Relaxed structures from a DFT study of one Hf atom on free-standing monolayer 1H-WS2 with O in place of one S of the upper face

They can include metastable forms and reference structures, such as a clean host or a free molecule. Learned potentials proposed many of the starting structures, and made any amorphous part.

A slab (HfOS53W27, net moment 2 μB), relaxed in r2SCAN+rVV10:
82
Lattice="14.2655 8.2362 0 -14.2655 8.2362 0 0 0 17" pbc="T T F"
S -1.569 2.785 6.535
S -6.356 5.484 6.548
S -3.181 5.479 6.55
S 6.313 5.48 6.534
S 9.481 5.474 6.521
S -4.771 8.217 6.539
S -1.595 8.22 6.541
S 1.571 8.227 6.548
S 4.73 8.233 6.539
S 7.898 8.236 6.528
S 11.041 8.209 6.5
S -6.364 10.965 6.534
S -3.184 10.959 6.528
S -0.009 10.972 6.54
S 6.32 10.982 6.541
S 9.497 10.98 6.539
S -1.636 13.694 6.501
S 1.627 13.722 6.535
S 0.032 0.019 6.628
S 4.725 2.729 6.563
S -0.005 5.471 6.566
S 3.144 5.474 6.557
S -7.953 8.223 6.557
S 3.154 10.979 6.55
S 4.735 13.734 6.566
S 1.566 2.653 6.674
S -11.185 8.266 6.674
W 12.609 9.156 8.037
W -0.032 14.578 8.037
W -3.18 3.647 8.111
W 3.171 3.67 8.145
W 6.325 3.652 8.105
W -7.934 6.394 8.122
W -4.766 6.393 8.11
W -1.598 6.398 8.115
W 1.57 6.406 8.122
W 4.739 6.405 8.104
W 7.903 6.399 8.089
W 11.069 6.391 8.069
W -9.502 9.149 8.145
W -6.35 9.138 8.104
W -3.186 9.135 8.099
W -0.016 9.143 8.106
W 3.153 9.149 8.11
W 6.318 9.146 8.099
W 9.479 9.149 8.092
W -4.772 11.881 8.089
W -1.603 11.872 8.092
W 1.568 11.896 8.111
W 4.742 11.89 8.115
W 7.91 11.888 8.106
W -0.016 3.663 8.154
W 3.164 14.628 8.154
W 1.518 0.877 8.361
S 9.49 5.479 9.641
S -1.593 2.692 9.678
S 1.601 2.845 9.736
S 4.763 2.751 9.697
S -6.346 5.475 9.676
S -3.182 5.476 9.676
S -0.019 5.507 9.695
S 3.167 5.514 9.687
S 6.329 5.489 9.661
S -11.002 8.201 9.736
S -7.907 8.223 9.687
S -4.765 8.225 9.668
S -1.603 8.232 9.671
S 1.569 8.24 9.676
S 4.74 8.234 9.668
S 7.899 8.226 9.655
S 11.044 8.217 9.678
S -6.348 10.974 9.662
S -3.193 10.965 9.656
S -0.018 10.968 9.666
S 3.151 10.98 9.676
S 6.327 10.969 9.671
S 9.489 10.973 9.666
S -1.627 13.693 9.678
S 1.535 13.748 9.678
S 4.759 13.703 9.695
Hf 13.57 7.836 10.239
O 0.859 0.497 10.5

A slab (HfOS53W27), relaxed in r2SCAN+rVV10:
82
Lattice="14.2655 8.2362 0 -14.2655 8.2362 0 0 0 17" pbc="T T F"
S -3.189 5.478 6.544
S -0.001 5.479 6.53
S 3.187 5.478 6.544
S -4.789 8.222 6.544
S -1.602 8.215 6.515
S 1.599 8.215 6.515
S 4.787 8.222 6.544
S -0.001 10.937 6.477
S -3.196 10.958 6.525
S 3.194 10.957 6.525
S -1.665 13.689 6.491
S 1.662 13.689 6.491
S -1.593 2.72 6.585
S 1.59 2.72 6.585
S -9.512 5.497 6.575
S -6.359 5.479 6.568
S 6.357 5.479 6.568
S 9.51 5.497 6.576
S -7.96 8.235 6.587
S 7.958 8.235 6.587
S -11.144 8.256 6.625
S 11.142 8.256 6.625
S -9.51 10.957 6.583
S -6.351 10.975 6.565
S 6.349 10.975 6.565
S 9.508 10.957 6.584
S -0.001 16.424 6.673
W -1.561 11.849 8.048
W 1.559 11.849 8.048
W -0.001 14.445 8.016
W -3.181 3.67 8.13
W -0.001 3.68 8.125
W 3.179 3.67 8.13
W -7.932 6.402 8.143
W -4.767 6.401 8.115
W -1.591 6.401 8.091
W 1.588 6.401 8.091
W 4.765 6.401 8.115
W 7.93 6.402 8.143
W -6.352 9.145 8.13
W -3.183 9.129 8.088
W -0.001 9.128 8.069
W 3.181 9.129 8.088
W 6.35 9.145 8.13
W -7.924 11.889 8.138
W -4.755 11.888 8.117
W 4.753 11.888 8.117
W 7.922 11.889 8.138
W -3.164 14.635 8.146
W 3.161 14.635 8.145
W -1.547 0.958 8.205
W 1.545 0.958 8.205
W -9.537 9.143 8.165
W 9.535 9.143 8.166
O -0.001 0.657 9.645
S -1.585 8.229 9.644
S 1.583 8.23 9.644
S -0.001 10.941 9.642
S -3.146 10.959 9.642
S 3.144 10.959 9.642
S -4.754 2.75 9.709
S -1.602 2.825 9.71
S 1.6 2.825 9.71
S 4.751 2.75 9.709
S -6.338 5.488 9.696
S -3.173 5.51 9.674
S -0.001 5.518 9.666
S 3.17 5.51 9.674
S 6.336 5.488 9.696
S -7.931 8.23 9.711
S -4.754 8.231 9.676
S 4.752 8.231 9.676
S 7.929 8.23 9.712
S -6.331 10.974 9.692
S 6.329 10.974 9.692
S -4.757 13.707 9.697
S -1.606 13.685 9.71
S 1.604 13.685 9.71
S 4.755 13.707 9.696
S -11.166 8.218 9.755
S 11.164 8.219 9.755
Hf -0.001 15.449 10.523

A slab (HfOS53W27), relaxed in r2SCAN+rVV10:
82
Lattice="14.2655 8.2362 0 -14.2655 8.2362 0 0 0 17" pbc="T T F"
S -4.76 2.764 6.539
S -1.59 2.812 6.5
S 1.587 2.812 6.5
S 4.758 2.764 6.539
S -6.351 5.515 6.54
S -3.184 5.521 6.527
S -0.001 5.531 6.52
S 3.182 5.521 6.527
S 6.349 5.515 6.54
S -11.071 8.209 6.535
S 11.069 8.209 6.535
S -7.932 8.258 6.549
S -4.765 8.266 6.538
S -1.589 8.271 6.534
S 1.587 8.271 6.534
S 4.763 8.266 6.538
S 7.93 8.258 6.549
S -6.34 11.005 6.547
S 6.337 11.005 6.547
S -9.527 5.512 6.566
S 9.525 5.512 6.565
S -3.169 11.019 6.556
S -0.001 11.022 6.563
S 3.166 11.019 6.556
S -0.001 16.441 6.628
S -1.515 13.796 6.673
S 1.513 13.796 6.674
W -1.625 0.981 8.037
W 1.623 0.981 8.037
W -6.341 3.685 8.105
W -3.184 3.695 8.092
W -0.001 3.697 8.069
W 3.181 3.695 8.092
W 6.339 3.685 8.105
W -7.927 6.427 8.114
W -4.763 6.434 8.098
W -1.591 6.435 8.088
W 1.589 6.435 8.088
W 4.761 6.434 8.098
W 7.925 6.427 8.114
W -9.519 9.173 8.11
W -6.348 9.174 8.109
W -3.178 9.172 8.103
W -0.001 9.174 8.105
W 3.176 9.172 8.103
W 6.345 9.174 8.109
W 9.517 9.173 8.11
W -4.763 11.916 8.121
W -1.593 11.897 8.145
W 1.591 11.897 8.145
W 4.761 11.916 8.121
W -11.087 6.424 8.154
W 11.084 6.424 8.154
W -0.001 14.726 8.362
S -0.001 5.521 9.64
S -4.759 2.774 9.665
S -1.594 2.805 9.678
S 1.592 2.806 9.677
S 4.757 2.774 9.665
S -9.488 5.505 9.694
S -6.337 5.515 9.67
S -3.175 5.525 9.655
S 3.173 5.525 9.655
S 6.334 5.515 9.669
S 9.486 5.505 9.694
S -11.139 8.276 9.678
S -7.934 8.26 9.675
S -4.762 8.256 9.667
S -1.589 8.253 9.661
S 1.587 8.253 9.661
S 4.759 8.256 9.667
S 7.931 8.26 9.675
S 11.137 8.275 9.678
S -6.353 11 9.675
S -3.193 10.979 9.686
S -0.001 10.978 9.697
S 3.19 10.979 9.686
S 6.35 11 9.675
S -1.665 13.67 9.736
S 1.662 13.67 9.736
Hf 0.001 0.809 10.24
O -0.001 15.486 10.5

A slab (HfOS53W27, net moment 2 μB), relaxed in r2SCAN+rVV10:
82
Lattice="14.2655 8.2362 0 -14.2655 8.2362 0 0 0 17" pbc="T T F"
Hf -1.584 0.955 6.05
S 0.064 16.423 7.521
S -1.617 2.781 7.712
S 11.08 8.256 7.73
S 1.602 2.737 7.751
S 4.762 2.748 7.803
S -4.779 2.761 7.803
S -6.35 5.496 7.824
S -3.187 5.495 7.815
S 0 5.503 7.793
S 3.172 5.492 7.808
S 6.34 5.496 7.816
S -11.08 8.242 7.761
S -7.927 8.238 7.816
S -4.761 8.237 7.826
S -1.592 8.234 7.819
S 1.584 8.238 7.818
S 4.752 8.238 7.824
S 7.92 8.249 7.813
S -6.342 10.979 7.816
S -3.171 10.976 7.811
S 0 10.969 7.808
S 3.165 10.979 7.818
S 6.33 10.984 7.823
S -4.757 13.721 7.794
S -1.566 13.706 7.756
S 1.581 13.704 7.766
S 4.755 13.724 7.805
W -1.508 0.891 9.267
W 0.003 3.636 9.32
W -12.732 9.11 9.266
W -3.135 14.643 9.324
W 0.005 14.693 9.28
W 3.147 14.651 9.337
W 3.161 3.645 9.354
W -6.351 3.665 9.386
W -3.192 3.651 9.373
W 6.339 3.662 9.376
W -7.939 6.411 9.381
W -4.763 6.407 9.389
W -1.589 6.394 9.372
W 1.582 6.399 9.371
W 4.752 6.403 9.381
W 7.936 6.414 9.368
W -0.003 9.148 9.38
W -9.529 9.153 9.363
W -6.348 9.154 9.385
W -3.172 9.154 9.385
W 3.164 9.153 9.386
W 6.338 9.154 9.386
W 9.516 9.178 9.369
W -4.751 11.901 9.371
W -1.577 11.906 9.36
W 1.573 11.906 9.367
W 4.743 11.902 9.381
O 14.26 8.234 10.331
S -1.56 2.679 10.872
S 1.549 2.677 10.882
S 4.736 2.742 10.928
S -3.168 5.476 10.942
S -0.002 5.452 10.915
S 3.158 5.467 10.932
S 6.35 5.495 10.937
S 9.545 5.512 10.914
S -11.174 8.243 10.894
S -7.952 8.244 10.941
S -1.586 8.225 10.941
S 1.579 8.226 10.943
S 4.752 8.233 10.948
S 7.945 8.24 10.937
S 11.179 8.249 10.867
S -6.339 10.992 10.941
S -3.161 11 10.937
S -0.006 10.994 10.934
S 3.152 10.995 10.943
S 6.329 10.986 10.95
S 9.511 10.979 10.945
S 4.719 13.746 10.929
S -1.547 13.783 10.892
S 1.541 13.784 10.9
S -6.354 5.496 10.95
S -4.76 8.241 10.95

A slab (HfOS53W27, net moment 2 μB), relaxed in r2SCAN+rVV10:
82
Lattice="14.2655 8.2362 0 -14.2655 8.2362 0 0 0 17" pbc="T T F"
Hf 0.006 1.725 5.918
S -0.001 0.068 7.758
S -1.556 2.711 7.931
S 1.553 2.711 7.931
S 4.758 2.746 7.943
S -9.514 5.495 7.936
S -6.342 5.493 7.948
S -3.172 5.484 7.947
S -0.001 5.479 7.943
S 3.17 5.484 7.947
S 6.34 5.493 7.948
S 9.511 5.495 7.936
S -7.932 8.241 7.948
S -1.587 8.232 7.95
S 1.584 8.232 7.95
S 7.93 8.241 7.948
S -11.104 8.259 7.918
S 11.102 8.259 7.918
S -6.34 10.982 7.947
S -3.168 10.984 7.942
S -0.001 10.978 7.937
S 3.165 10.984 7.942
S 6.338 10.982 7.948
S 9.505 10.982 7.943
S -1.574 13.728 7.905
S 1.572 13.728 7.905
S -4.757 8.237 7.952
S 4.754 8.237 7.951
W -0.001 14.701 9.429
W -3.169 3.644 9.503
W 3.167 3.644 9.503
W -6.343 3.661 9.51
W -0.001 3.654 9.525
W 6.34 3.661 9.51
W -11.115 6.424 9.48
W -7.933 6.409 9.507
W -4.755 6.404 9.512
W -1.584 6.396 9.511
W 1.581 6.396 9.511
W 4.752 6.404 9.512
W 7.931 6.409 9.507
W 11.113 6.424 9.48
W -12.718 9.102 9.481
W 12.716 9.103 9.481
W -9.529 9.153 9.507
W -6.345 9.153 9.512
W -3.169 9.156 9.511
W -0.001 9.153 9.508
W 3.166 9.156 9.511
W 6.342 9.153 9.512
W 9.527 9.153 9.506
W -4.75 11.903 9.504
W -1.578 11.914 9.494
W 1.575 11.914 9.494
W 4.748 11.903 9.504
O -0.002 16.455 10.515
S -1.546 13.782 11.037
S 1.544 13.782 11.037
S -4.748 2.745 11.071
S -1.567 2.69 11.064
S 1.565 2.69 11.065
S 4.746 2.745 11.071
S -9.536 5.504 11.057
S -6.346 5.493 11.073
S -3.168 5.472 11.072
S -0.001 5.482 11.082
S 3.166 5.472 11.072
S 6.344 5.493 11.073
S 9.534 5.504 11.057
S -11.143 8.231 11.067
S -7.941 8.239 11.072
S -4.755 8.238 11.074
S -1.585 8.235 11.072
S 1.583 8.235 11.072
S 4.752 8.238 11.074
S 7.939 8.239 11.072
S 11.14 8.231 11.066
S -6.336 10.987 11.072
S -3.159 10.999 11.066
S -0.001 10.998 11.062
S 3.156 10.999 11.066
S 6.334 10.987 11.072

A slab (HfOS53W27), relaxed in r2SCAN+rVV10:
82
Lattice="14.2655 8.2362 0 -14.2655 8.2362 0 0 0 17" pbc="T T F"
S -4.792 2.77 6.477
S -1.577 2.835 6.491
S -9.519 5.499 6.53
S -6.349 5.517 6.514
S -3.177 5.526 6.524
S 4.729 8.217 6.543
S 7.895 8.229 6.525
S 11.026 8.19 6.492
S -7.926 8.26 6.543
S -4.749 8.273 6.543
S 3.152 10.975 6.543
S 6.316 10.981 6.514
S 1.58 2.695 6.625
S 4.737 2.761 6.582
S 0.007 5.489 6.574
S 3.155 5.464 6.585
S 6.332 5.487 6.563
S 1.568 8.229 6.566
S -11.113 8.257 6.585
S -1.584 8.25 6.563
S -6.34 11.005 6.567
S -3.152 11.013 6.585
S -0.02 10.995 6.582
S -4.747 13.727 6.575
S 1.562 13.737 6.585
S -1.541 13.761 6.624
S -0.04 0.026 6.674
W -1.753 1.017 8.016
W -3.222 3.665 8.048
W 9.484 9.199 8.048
W -6.358 3.674 8.068
W -0.008 3.66 8.145
W 6.336 3.668 8.136
W -11.076 6.398 8.125
W -7.925 6.414 8.09
W -4.767 6.43 8.086
W -1.591 6.412 8.115
W 1.581 6.405 8.141
W 4.746 6.401 8.128
W 7.92 6.413 8.116
W 11.096 6.418 8.146
W 3.163 9.146 8.114
W -9.495 9.157 8.129
W -6.337 9.165 8.114
W -3.168 9.166 8.127
W -0.006 9.156 8.136
W 6.317 9.154 8.087
W -4.753 11.906 8.141
W 1.591 11.886 8.129
W 4.751 11.897 8.09
W 3.152 3.644 8.165
W -12.661 9.098 8.206
W -1.577 11.925 8.164
W 0.059 14.656 8.205
S -4.788 2.768 9.642
S -6.344 5.496 9.643
S -3.201 5.483 9.641
O -13.694 7.909 9.646
S 7.92 8.271 9.641
S 6.337 10.987 9.643
S -1.61 2.787 9.711
S -9.484 5.479 9.666
S -0.015 5.504 9.695
S 3.164 5.492 9.71
S 6.341 5.505 9.691
S 9.494 5.502 9.696
S -11.016 8.212 9.71
S -7.906 8.23 9.673
S -4.759 8.24 9.675
S -1.594 8.234 9.69
S 1.586 8.243 9.694
S 4.753 8.242 9.675
S 11.051 8.242 9.71
S -9.505 10.979 9.708
S -6.342 10.983 9.694
S -3.171 10.991 9.71
S 0.008 10.983 9.708
S 3.188 10.972 9.673
S 1.648 13.675 9.71
S 1.537 2.696 9.755
S -1.564 13.797 9.755
Hf -0.885 0.515 10.523

A slab (HfOS53W27, net moment 2 μB), relaxed in r2SCAN+rVV10:
82
Lattice="14.2655 8.2362 0 -14.2655 8.2362 0 0 0 17" pbc="T T F"
S 10.997 7.643 6.013
W 11.163 9.255 7.389
S 0.038 16.448 7.633
S 1.631 2.737 7.748
S -4.726 2.801 7.663
S -1.568 2.793 7.716
S -9.479 5.485 7.746
S -11.047 8.241 7.719
S -1.548 13.747 7.745
S 1.611 13.708 7.727
S -6.321 5.493 7.762
S -3.148 5.512 7.757
S 0.038 5.507 7.765
S 3.197 5.492 7.774
S 6.361 5.497 7.775
S 9.533 5.508 7.769
S -7.893 8.244 7.754
S -4.728 8.248 7.765
S -1.558 8.243 7.773
S 1.608 8.247 7.773
S 4.772 8.235 7.782
S 7.929 8.24 7.799
S -9.479 10.99 7.762
S -6.313 10.993 7.763
S -3.14 10.994 7.765
S 0.021 10.989 7.767
S 3.19 10.98 7.768
S 6.345 10.972 7.771
W 3.192 3.648 9.326
W -6.332 3.655 9.327
W -3.173 3.701 9.333
W 0.048 3.671 9.324
W -11.072 6.409 9.292
W -7.905 6.413 9.316
W -4.733 6.413 9.323
W -1.559 6.405 9.331
W 1.612 6.415 9.334
W 4.774 6.403 9.344
W 7.951 6.41 9.337
W 11.139 6.475 9.289
W -12.655 9.103 9.257
W -9.484 9.15 9.313
W -6.316 9.16 9.325
W -3.144 9.164 9.331
W 0.023 9.163 9.335
W 3.187 9.158 9.34
W -7.898 11.898 9.33
W -4.726 11.906 9.325
W -1.558 11.924 9.324
W 1.608 11.908 9.324
W 4.772 11.903 9.327
W 0.053 14.67 9.264
W 6.344 9.154 9.354
W 9.493 9.174 9.375
Hf -1.431 0.839 9.547
O -14.083 8.16 10.407
S 1.593 2.679 10.862
S -4.739 2.776 10.897
S -9.498 5.507 10.876
S -6.33 5.488 10.883
S -3.156 5.513 10.898
S 0.039 5.49 10.895
S 3.186 5.475 10.899
S 6.368 5.483 10.899
S -11.093 8.23 10.859
S -7.906 8.24 10.883
S -4.734 8.245 10.889
S -1.562 8.242 10.894
S 1.603 8.245 10.902
S 4.758 8.234 10.91
S 7.9 8.207 10.935
S -9.488 10.973 10.886
S -6.309 10.99 10.892
S -3.138 11.005 10.89
S 0.019 11.006 10.89
S 3.186 10.998 10.897
S 6.356 10.999 10.901
S -4.682 13.752 10.865
S -1.551 13.803 10.852
S 1.601 13.764 10.868
S -1.562 2.859 10.965
S 11.024 8.206 10.987

A slab (HfOS53W27, net moment 2 μB), relaxed in r2SCAN+rVV10:
82
Lattice="14.2655 8.2362 0 -14.2655 8.2362 0 0 0 17" pbc="T T F"
S -13.521 7.856 6.286
S 11.261 8.068 6.603
S 1.716 2.802 6.911
S -1.688 2.979 6.89
S -10.749 8.177 6.966
S 1.777 13.532 7.021
S -1.529 13.679 7.024
S 0 5.575 7.088
S -9.411 10.993 7.117
S -9.367 5.409 7.181
S 3.196 5.536 7.156
S -3.213 5.633 7.168
S 9.446 5.569 7.23
S -7.777 8.217 7.182
S -4.724 8.271 7.234
S -1.585 8.289 7.188
S 1.582 8.255 7.2
S 3.235 10.922 7.233
S -6.305 11.011 7.201
S -3.172 11.024 7.182
S 0.032 10.964 7.164
S -6.287 5.437 7.29
S 6.33 5.518 7.262
S 4.714 8.234 7.298
S 7.784 8.252 7.424
S 6.355 10.929 7.362
S 9.493 10.882 7.38
Hf -0.821 0.727 7.56
W -12.424 9.096 8.342
W 0.181 14.594 8.395
W 0.056 3.637 8.493
W 11.156 9.494 8.477
W 3.191 3.634 8.621
W -11.002 6.391 8.609
W 11.166 6.536 8.588
W -1.58 6.442 8.728
W 1.565 6.39 8.716
W -9.405 9.139 8.673
W 1.631 11.876 8.723
W -1.542 11.958 8.685
W -3.169 3.883 8.753
W -7.87 6.419 8.784
W 4.703 6.378 8.817
W -4.729 6.459 8.825
W 3.112 9.131 8.826
W -6.29 9.191 8.785
W -3.141 9.21 8.772
W -0.003 9.171 8.755
W -7.918 11.885 8.757
W -4.74 11.945 8.758
W 4.758 11.889 8.833
W -6.358 3.671 8.936
W 7.838 6.403 8.903
W 6.174 9.121 8.972
O -14.051 8.224 9.175
W 8.983 9.102 9.24
S -1.542 2.495 9.92
S 1.566 2.587 10.032
S -11.099 8.238 10.132
S -1.423 13.929 10.089
S -0.006 5.354 10.199
S -9.546 10.948 10.248
S 1.604 13.824 10.154
S 3.094 5.384 10.283
S -9.526 5.55 10.306
S 1.509 8.185 10.337
S -7.899 8.271 10.325
S -1.566 8.261 10.32
S -6.313 11.027 10.336
S 0.001 11.043 10.286
S -3.112 11.081 10.302
S -4.638 13.786 10.272
S 6.255 5.392 10.388
S -6.339 5.558 10.413
S -3.106 5.586 10.391
S 10.932 8.193 10.385
S -4.712 8.311 10.365
S 3.125 10.998 10.373
S -4.746 2.899 10.509
S 4.565 8.162 10.453
S 6.263 11.025 10.485
S 7.543 8.037 10.714

A slab (HfOS53W27), relaxed in r2SCAN+rVV10:
82
Lattice="14.2655 8.2362 0 -14.2655 8.2362 0 0 0 17" pbc="T T F"
Hf -1.302 0.755 6.281
S 0.627 16.106 6.767
S 1.608 2.769 7.405
S -1.649 2.869 7.44
S 10.959 8.23 7.439
S -1.594 13.692 7.405
S -9.473 5.469 7.538
S -0.01 5.541 7.508
S 3.177 5.509 7.529
S 9.462 5.473 7.507
S -10.968 8.247 7.456
S -9.483 10.991 7.522
S -3.183 10.965 7.53
S 0.005 10.951 7.523
S 1.639 13.608 7.457
S -4.8 2.771 7.574
S -6.344 5.496 7.593
S -3.208 5.513 7.578
S 6.331 5.501 7.556
S -7.9 8.232 7.564
S -4.764 8.238 7.58
S -1.599 8.238 7.557
S 1.589 8.248 7.556
S 4.749 8.242 7.58
S 7.888 8.257 7.577
S -6.349 10.972 7.555
S 3.186 10.96 7.564
S 6.333 10.982 7.593
W -12.715 9.114 8.852
W 0.014 14.687 8.854
W -1.683 0.974 8.982
W 3.158 3.644 9.048
W 0.008 3.663 9.009
W -11.1 6.407 9.026
W -1.577 11.913 9.049
W -3.167 14.632 9.008
W -3.199 3.67 9.131
W 6.336 3.667 9.113
W -7.937 6.412 9.137
W -1.592 6.406 9.114
W 1.579 6.404 9.094
W 4.745 6.401 9.125
W 7.922 6.412 9.113
W 3.161 9.149 9.14
W -9.504 9.165 9.091
W -6.344 9.159 9.139
W -3.172 9.161 9.125
W -0.008 9.15 9.114
W 9.488 9.17 9.13
W -4.757 11.902 9.094
W 1.577 11.882 9.092
W 4.744 11.902 9.137
W -6.356 3.669 9.159
W -4.767 6.422 9.157
W 6.321 9.153 9.156
O -0.045 0.025 9.786
S 1.534 2.627 10.524
S -11.218 8.26 10.546
S -1.509 13.828 10.525
S 1.503 13.819 10.547
S -1.528 2.729 10.617
S 0.007 5.442 10.634
S 11.14 8.195 10.615
S -4.71 13.745 10.633
S -4.757 2.745 10.714
S 4.719 2.752 10.652
S 3.143 5.446 10.653
S -9.569 5.524 10.668
S -6.36 5.506 10.719
S -3.163 5.493 10.702
S 6.341 5.49 10.682
S -1.585 8.235 10.683
S 1.567 8.221 10.682
S 4.734 8.221 10.709
S 7.927 8.228 10.701
S -7.957 8.252 10.694
S -4.754 8.262 10.709
S -6.337 11.005 10.681
S -3.146 11.026 10.654
S -0.025 11.008 10.653
S 3.141 10.999 10.694
S 6.317 10.989 10.718

A slab (HfOS53W27), relaxed in r2SCAN+rVV10:
82
Lattice="14.2655 8.2362 0 -14.2655 8.2362 0 0 0 17" pbc="T T F"
S 1.576 2.832 6.491
S 4.791 2.768 6.478
S 3.176 5.524 6.525
S 6.348 5.515 6.515
S 9.517 5.497 6.53
S -11.026 8.188 6.491
S -7.895 8.227 6.525
S -4.73 8.215 6.544
S 4.748 8.271 6.544
S 7.925 8.258 6.544
S -6.317 10.979 6.515
S -3.153 10.973 6.544
S -1.581 2.694 6.623
S -4.738 2.759 6.582
S -6.332 5.486 6.564
S -3.155 5.463 6.586
S -0.008 5.487 6.575
S -1.569 8.227 6.568
S 1.583 8.248 6.564
S 11.111 8.255 6.584
S 0.019 10.992 6.582
S 3.151 11.011 6.586
S 6.339 11.003 6.568
S -1.563 13.734 6.584
S 4.747 13.725 6.575
S 1.541 13.759 6.623
S 0.039 0.024 6.671
W 1.752 1.014 8.015
W 3.221 3.662 8.048
W -9.485 9.197 8.048
W -6.337 3.666 8.137
W 0.007 3.657 8.144
W 6.357 3.672 8.069
W -11.096 6.416 8.145
W -7.921 6.411 8.117
W -4.747 6.4 8.129
W -1.581 6.403 8.142
W 1.59 6.41 8.117
W 4.766 6.428 8.088
W 7.924 6.412 8.091
W 11.076 6.396 8.124
W -3.164 9.145 8.115
W -6.318 9.152 8.088
W 0.005 9.154 8.137
W 3.167 9.164 8.129
W 6.336 9.163 8.115
W 9.494 9.155 8.129
W -4.752 11.896 8.091
W -1.591 11.884 8.129
W 4.753 11.904 8.142
W -3.153 3.643 8.164
W 12.66 9.096 8.203
W 1.577 11.923 8.164
W -0.06 14.655 8.203
S 4.787 2.766 9.642
S 3.199 5.48 9.642
S 6.344 5.494 9.644
O 13.694 7.908 9.643
S -7.921 8.269 9.641
S -6.338 10.986 9.644
S 1.608 2.783 9.71
S -9.496 5.501 9.695
S -6.341 5.503 9.692
S -3.165 5.489 9.71
S 0.014 5.501 9.695
S 9.484 5.478 9.666
S -11.052 8.24 9.71
S -4.754 8.24 9.676
S -1.587 8.24 9.695
S 1.594 8.232 9.692
S 4.758 8.238 9.676
S 7.905 8.228 9.674
S 11.016 8.21 9.709
S -3.188 10.971 9.674
S -0.008 10.982 9.708
S 3.17 10.989 9.711
S 6.342 10.981 9.695
S 9.505 10.977 9.708
S -1.648 13.674 9.709
S -1.538 2.694 9.753
S 1.562 13.797 9.754
Hf 0.884 0.511 10.522

A slab (HfOS53W27, net moment 2 μB), relaxed in r2SCAN+rVV10:
82
Lattice="14.2655 8.2362 0 -14.2655 8.2362 0 0 0 17" pbc="T T F"
S 3.134 5.708 6.841
S 10.827 8.124 6.792
S 14.002 8.164 6.844
S 6.263 5.454 6.923
S -0.007 5.595 6.896
S -7.668 8.068 6.87
S -4.67 8.161 6.943
S 7.803 8.21 6.9
S -1.573 8.256 6.926
S 1.558 8.343 6.925
S 4.711 8.322 6.919
S -6.383 10.913 6.934
S -3.216 10.94 6.9
S 9.515 10.944 6.942
S -0.016 11.032 6.921
S 6.333 11.005 6.94
S 3.147 11.063 6.947
S -4.882 13.643 6.881
S -1.684 13.661 6.877
S 1.551 13.805 6.95
S -1.59 2.684 6.986
S 1.545 2.797 7.036
S -6.253 5.401 6.956
S -3.13 5.43 6.963
S -9.48 5.498 6.991
S -10.853 8.201 6.971
S -9.586 10.92 7.027
W 10.947 6.335 8.429
W 12.308 8.927 8.413
W -3.143 3.584 8.518
W -0.022 3.878 8.527
W 3.147 4.109 8.527
W -7.788 6.322 8.54
W -4.689 6.339 8.529
W -11.097 6.408 8.546
W -1.564 6.44 8.508
W 7.836 6.374 8.465
W 1.558 6.536 8.504
W 4.723 6.5 8.487
W -6.231 9.073 8.519
W -3.144 9.139 8.494
W 9.392 9.074 8.468
W -0.021 9.217 8.492
W 3.137 9.234 8.5
W 6.292 9.178 8.491
W -4.807 11.839 8.472
W 7.952 11.836 8.52
W -7.942 11.869 8.504
W -1.658 11.875 8.466
W 4.761 11.91 8.522
W 1.543 11.974 8.503
W -0.162 14.598 8.457
W -9.063 8.847 8.551
W -11.261 9.892 8.586
Hf 0.534 1.087 8.855
O 13.703 7.917 9.707
S -1.516 2.574 10.023
S 6.287 5.48 10.046
S 7.827 8.194 10.047
S -4.853 13.666 10.023
S -1.719 13.679 10.015
S -6.242 5.385 10.107
S -3.11 5.426 10.083
S -9.478 5.475 10.085
S -0.006 5.621 10.126
S 10.875 8.094 10.072
S -4.649 8.184 10.086
S -1.572 8.274 10.069
S 4.723 8.317 10.063
S 1.553 8.353 10.071
S -9.544 10.941 10.051
S -6.353 10.946 10.062
S 9.523 10.893 10.068
S -3.21 10.968 10.051
S -0.046 11.042 10.05
S 6.336 10.974 10.083
S 3.13 11.052 10.072
S 1.482 13.82 10.059
S 1.635 3.013 10.164
S 3.164 5.757 10.16
S -7.638 8.071 10.208
S -10.86 8.174 10.176

A slab (HfOS53W27, net moment 2 μB), relaxed in r2SCAN+rVV10:
82
Lattice="14.2655 8.2362 0 -14.2655 8.2362 0 0 0 17" pbc="T T F"
S -0.015 15.747 5.714
Hf -0.016 0.794 7.34
S -1.607 2.696 8.115
S 1.576 2.696 8.114
S 4.752 2.744 8.137
S -6.359 5.498 8.142
S -3.188 5.484 8.138
S -0.016 5.478 8.134
S 3.157 5.484 8.138
S 6.328 5.499 8.142
S 9.502 5.501 8.138
S -11.145 8.238 8.126
S -7.949 8.244 8.142
S -4.766 8.247 8.142
S -1.599 8.244 8.138
S 1.568 8.244 8.137
S 4.735 8.247 8.142
S 7.919 8.244 8.142
S 11.115 8.238 8.126
S -6.349 10.989 8.142
S -3.171 11.008 8.138
S -0.016 11.008 8.134
S 3.139 11.009 8.138
S 6.319 10.989 8.142
S 9.482 10.981 8.138
S 4.733 13.738 8.137
S -1.573 13.792 8.118
S 1.541 13.792 8.118
W -0.016 14.832 9.613
W -3.191 3.641 9.696
W -0.015 3.632 9.696
W 3.16 3.641 9.696
W 6.327 3.666 9.704
W -11.128 6.431 9.693
W -7.947 6.414 9.704
W -4.767 6.409 9.701
W -1.599 6.399 9.694
W 1.568 6.399 9.694
W 4.736 6.409 9.701
W 7.916 6.414 9.704
W 11.097 6.431 9.693
W -12.728 9.065 9.724
W 12.697 9.065 9.724
W -9.542 9.156 9.704
W -6.356 9.158 9.703
W -3.178 9.169 9.7
W -0.015 9.167 9.698
W 3.147 9.169 9.7
W 6.325 9.158 9.703
W 9.511 9.156 9.704
W -4.761 11.91 9.701
W -1.584 11.944 9.696
W 1.553 11.944 9.696
W 4.73 11.91 9.701
W 7.907 11.902 9.704
O -0.015 0.023 10.802
S -1.53 13.821 11.233
S 1.499 13.821 11.232
S -4.764 2.75 11.266
S -1.57 2.712 11.261
S 1.539 2.712 11.261
S 4.733 2.75 11.265
S -6.356 5.498 11.266
S -3.18 5.475 11.258
S -0.015 5.47 11.251
S 3.149 5.475 11.258
S 6.325 5.498 11.265
S 9.511 5.502 11.261
S -11.129 8.225 11.286
S -7.947 8.245 11.265
S -4.763 8.245 11.262
S -1.596 8.24 11.257
S 1.565 8.24 11.257
S 4.732 8.245 11.262
S 7.916 8.245 11.266
S 11.098 8.225 11.286
S -6.349 10.99 11.265
S -3.164 11.012 11.261
S -0.015 11.013 11.256
S 3.133 11.012 11.261
S 6.317 10.99 11.265
S 4.723 13.739 11.261
